Relaxed crystal structures

LiTl3Cl6 (Fm-3m), relaxed in r2SCAN+rVV10:
{"group": "Fm-3m", "cell": {"a": 10.092}, "sites": [["Li", "4a", 0, 0, 0], ["Tl", "8c", 0.25, 0.25, 0.25], ["Tl", "4b", 0.5, 0.5, 0.5], ["Cl", "24e", 0.2457, 0, 0]]}

Rb2LiTlCl6 (Fm-3m), relaxed in r2SCAN+rVV10:
{"group": "Fm-3m", "cell": {"a": 10.19}, "sites": [["Li", "4a", 0, 0, 0], ["Rb", "8c", 0.25, 0.25, 0.25], ["Tl", "4b", 0.5, 0.5, 0.5], ["Cl", "24e", 0.2471, 0, 0]]}

K2LiTlCl6 (Fm-3m), relaxed in r2SCAN+rVV10:
{"group": "Fm-3m", "cell": {"a": 10.122}, "sites": [["Li", "4a", 0, 0, 0], ["K", "8c", 0.25, 0.25, 0.25], ["Tl", "4b", 0.5, 0.5, 0.5], ["Cl", "24e", 0.2463, 0, 0]]}

LiTl2CoCl6 (Fm-3m), relaxed in r2SCAN+rVV10:
{"group": "Fm-3m", "cell": {"a": 9.591}, "sites": [["Li", "4a", 0, 0, 0], ["Tl", "8c", 0.25, 0.25, 0.25], ["Co", "4b", 0.5, 0.5, 0.5], ["Cl", "24e", 0.2645, 0, 0]]}

NaTl2CoCl6 (Fm-3m), relaxed in r2SCAN+rVV10:
{"group": "Fm-3m", "cell": {"a": 9.807}, "sites": [["Na", "4a", 0, 0, 0], ["Tl", "8c", 0.25, 0.25, 0.25], ["Co", "4b", 0.5, 0.5, 0.5], ["Cl", "24e", 0.2708, 0, 0]]}

LiTl3Cl6 (P21/c), relaxed in r2SCAN+rVV10:
{"group": "P2_1/n", "cell": {"a": 7.033, "b": 7.143, "c": 10.209, "beta": 90.25}, "sites": [["Tl", "2a", 0, 0, 0], ["Li", "2d", 0, 0, 0.5], ["Tl", "4e", 0.5123, 0.9501, 0.2493], ["Cl", "4e", 0.0573, -0.0009, 0.2515], ["Cl", "4e", 0.7023, 0.2088, 0.029], ["Cl", "4e", 0.2079, 0.2972, 0.9737]]}

LiTl3Cl6 (R-3), relaxed in r2SCAN+rVV10:
{"group": "R-3", "cell": {"a": 7.199, "c": 17.155}, "sites": [["Tl", "3a", 0, 0, 0], ["Li", "3b", 0, 0, 0.5], ["Tl", "6c", 0, 0, 0.252], ["Cl", "18f", 0.2227, 0.3362, 0.085]]}
